Relaxed structures: P-3m1 SnS2(0001) on Immm Sr2PdO3(001)

6 cells of SnS2(0001) on 5 of Sr2PdO3(001), with [11-20] along [100]; the film is strained by +4.9% and −4.0% in the plane and −0.1% along its normal. The learned potential PET-MAD placed the film on the substrate, for up to three pairs of terminations. DFT then relaxed up to 6 Å on each side of the interface, with the rest of the substrate held and the rest of the film rigid, and the same atoms of each slab alone.

The interface (60 O, 20 Pd, 48 S, 24 Sn and 40 Sr atoms), relaxed in r2SCAN+rVV10:
192
Lattice="3.5184 0 0 0 19.9623 0 0 0 60.48" pbc="T T F"
O 1.761 1.996 6.827
O 1.761 5.989 6.827
O 1.761 9.981 6.827
O 1.761 13.974 6.827
O 1.761 17.966 6.827
Sr 3.515 -0.002 6.966
Sr 3.515 3.991 6.966
Sr 3.515 7.983 6.966
Sr 3.515 11.976 6.966
Sr 3.515 15.968 6.966
O 1.753 -0.001 8.783
O 1.753 3.991 8.783
O 1.753 7.984 8.783
O 1.753 11.976 8.783
O 1.753 15.969 8.783
Pd 1.761 1.994 8.865
Pd 1.761 5.987 8.865
Pd 1.761 9.979 8.865
Pd 1.761 13.972 8.865
Pd 1.761 17.964 8.865
Sr 3.516 0 10.729
Sr 3.516 3.992 10.729
Sr 3.516 7.984 10.729
Sr 3.516 11.977 10.729
Sr 3.516 15.969 10.729
O 1.76 1.995 10.914
O 1.76 5.987 10.914
O 1.76 9.98 10.914
O 1.76 13.972 10.914
O 1.76 17.965 10.914
O 0 0 13.193
O 0 3.992 13.193
O 0 7.985 13.193
O 0 11.977 13.193
O 0 15.97 13.193
Sr 1.759 1.996 13.363
Sr 1.759 5.989 13.363
Sr 1.759 9.981 13.363
Sr 1.759 13.974 13.363
Sr 1.759 17.966 13.363
Pd 0 0 15.242
O 0 1.996 15.242
Pd 0 3.992 15.242
O 0 5.989 15.242
Pd 0 7.985 15.242
O 0 9.981 15.242
Pd 0 11.977 15.242
O 0 13.974 15.242
Pd 0 15.97 15.242
O 0 17.966 15.242
Sr 1.759 1.996 17.121
Sr 1.759 5.989 17.121
Sr 1.759 9.981 17.121
Sr 1.759 13.974 17.121
Sr 1.759 17.966 17.121
O 0 0 17.291
O 0 3.992 17.291
O 0 7.985 17.291
O 0 11.977 17.291
O 0 15.97 17.291
O 1.759 1.996 19.583
O 1.759 5.989 19.583
O 1.759 9.981 19.583
O 1.759 13.974 19.583
O 1.759 17.966 19.583
Sr 0 0 19.752
Sr 0 3.993 19.752
Sr 0 7.985 19.752
Sr 0 11.977 19.752
Sr 0 15.97 19.752
O 1.759 0 21.632
Pd 1.759 1.996 21.632
O 1.759 3.992 21.632
Pd 1.759 5.989 21.632
O 1.759 7.985 21.632
Pd 1.759 9.981 21.632
O 1.759 11.977 21.632
Pd 1.759 13.974 21.632
O 1.759 15.97 21.632
Pd 1.759 17.966 21.632
Sr 0 0 23.511
Sr 0 3.992 23.511
Sr 0 7.985 23.511
Sr 0 11.977 23.511
Sr 0 15.97 23.511
O 1.759 1.996 23.68
O 1.759 5.989 23.68
O 1.759 9.981 23.68
O 1.759 13.974 23.68
O 1.759 17.966 23.68
O 0.002 11.97 25.947
O 0.017 0.005 25.959
O 3.51 3.991 25.956
O 3.517 7.987 25.951
O 3.51 15.976 25.951
Sr 1.667 5.99 26.145
Sr 1.85 9.98 26.138
Sr 1.664 13.973 26.138
Sr 1.813 1.998 26.161
Sr 1.816 17.97 26.156
Pd 0.025 0.001 28.03
Pd 3.492 4.007 28.026
Pd 0.006 7.993 28.02
Pd 0.001 11.97 28.015
O 3.256 13.964 28.039
Pd 3.495 15.958 28.018
O 0.177 2.006 28.098
O 3.25 6.001 28.062
O 0.283 9.982 28.06
O 0.18 17.959 28.085
Sr 1.815 2 30.019
O 3.479 4.014 30.022
Sr 1.668 5.997 30.004
O 0.015 7.995 30.017
Sr 1.864 9.982 29.997
O 3.516 11.978 30.01
Sr 1.658 13.965 29.977
O 3.485 15.948 30.012
Sr 1.829 17.962 30.004
O 0.036 19.96 30.026
S 2.54 0.305 33.033
S 0.83 3.561 33.022
S 2.558 6.89 32.985
S 0.794 10.289 32.966
S 2.571 13.667 32.981
S 0.811 17.008 33.004
Sn 2.566 2.497 34.54
Sn 0.815 5.808 34.493
Sn 2.547 9.159 34.464
Sn 0.815 12.517 34.458
Sn 2.558 15.861 34.484
Sn 0.801 19.17 34.525
S 0.789 8.025 35.909
S 2.572 11.379 35.893
S 0.798 14.713 35.913
S 0.798 1.377 35.995
S 2.579 4.702 35.958
S 2.567 18.032 35.962
S 2.561 0.244 38.957
S 0.802 3.571 38.957
S 2.561 6.898 38.957
S 0.802 10.225 38.957
S 2.561 13.552 38.957
S 0.802 16.879 38.957
Sn 2.56 2.473 40.419
Sn 0.801 5.8 40.419
Sn 2.56 9.127 40.419
Sn 0.801 12.454 40.419
Sn 2.56 15.781 40.419
Sn 0.801 19.108 40.419
S 0.8 1.372 41.879
S 2.559 4.699 41.879
S 0.8 8.026 41.879
S 2.559 11.353 41.879
S 0.8 14.68 41.879
S 2.559 18.008 41.879
S 2.561 0.244 44.878
S 0.802 3.571 44.878
S 2.561 6.898 44.878
S 0.802 10.225 44.878
S 2.561 13.552 44.878
S 0.802 16.879 44.878
Sn 2.56 2.473 46.34
Sn 0.801 5.8 46.34
Sn 2.56 9.127 46.34
Sn 0.801 12.454 46.34
Sn 2.56 15.781 46.34
Sn 0.801 19.108 46.34
S 0.8 1.372 47.8
S 2.559 4.699 47.8
S 0.8 8.026 47.8
S 2.559 11.353 47.8
S 0.8 14.68 47.8
S 2.559 18.008 47.8
S 2.556 0.213 50.792
S 0.797 3.54 50.792
S 2.556 6.867 50.792
S 0.797 10.194 50.792
S 2.556 13.521 50.792
S 0.797 16.848 50.792
Sn 2.557 2.441 52.253
Sn 0.798 5.768 52.253
Sn 2.557 9.095 52.253
Sn 0.798 12.422 52.253
Sn 2.557 15.749 52.253
Sn 0.798 19.076 52.253
S 0.796 1.341 53.713
S 2.556 4.668 53.713
S 0.796 7.995 53.713
S 2.556 11.322 53.713
S 0.796 14.649 53.713
S 2.556 17.976 53.713

The strained slab of P-3m1 SnS2(0001) alone (48 S and 24 Sn atoms), relaxed in r2SCAN+rVV10:
72
Lattice="3.5184 0 0 0 19.9623 0 0 0 34.56" pbc="T T F"
S 2.557 0.276 6.951
S 0.798 3.603 6.951
S 2.557 6.93 6.951
S 0.798 10.257 6.951
S 2.557 13.584 6.951
S 0.798 16.911 6.951
Sn 2.556 2.505 8.413
Sn 0.797 5.832 8.413
Sn 2.556 9.159 8.413
Sn 0.797 12.486 8.413
Sn 2.556 15.813 8.413
Sn 0.797 19.14 8.413
S 0.794 1.405 9.872
S 2.553 4.732 9.872
S 0.794 8.059 9.872
S 2.553 11.387 9.872
S 0.794 14.714 9.872
S 2.553 18.041 9.872
S 2.552 0.239 12.853
S 0.793 3.566 12.853
S 2.552 6.893 12.853
S 0.793 10.22 12.853
S 2.552 13.547 12.853
S 0.793 16.874 12.853
Sn 2.551 2.468 14.316
Sn 0.792 5.795 14.316
Sn 2.551 9.122 14.316
Sn 0.792 12.449 14.316
Sn 2.551 15.776 14.316
Sn 0.792 19.103 14.316
S 0.791 1.368 15.775
S 2.551 4.695 15.775
S 0.791 8.022 15.775
S 2.551 11.349 15.775
S 0.791 14.676 15.775
S 2.551 18.003 15.775
S 2.552 0.239 18.775
S 0.793 3.566 18.775
S 2.552 6.893 18.775
S 0.793 10.22 18.775
S 2.552 13.547 18.775
S 0.793 16.874 18.775
Sn 2.551 2.468 20.237
Sn 0.792 5.795 20.237
Sn 2.551 9.122 20.237
Sn 0.792 12.449 20.237
Sn 2.551 15.776 20.237
Sn 0.792 19.103 20.237
S 0.791 1.368 21.697
S 2.551 4.695 21.697
S 0.791 8.022 21.697
S 2.551 11.349 21.697
S 0.791 14.676 21.697
S 2.551 18.003 21.697
S 2.548 0.208 24.689
S 0.788 3.535 24.689
S 2.548 6.862 24.689
S 0.788 10.189 24.689
S 2.548 13.516 24.689
S 0.788 16.843 24.689
Sn 2.548 2.436 26.15
Sn 0.789 5.763 26.15
Sn 2.548 9.091 26.15
Sn 0.789 12.418 26.15
Sn 2.548 15.745 26.15
Sn 0.789 19.072 26.15
S 0.788 1.336 27.609
S 2.547 4.663 27.609
S 0.788 7.99 27.609
S 2.547 11.317 27.609
S 0.788 14.644 27.609
S 2.547 17.971 27.609
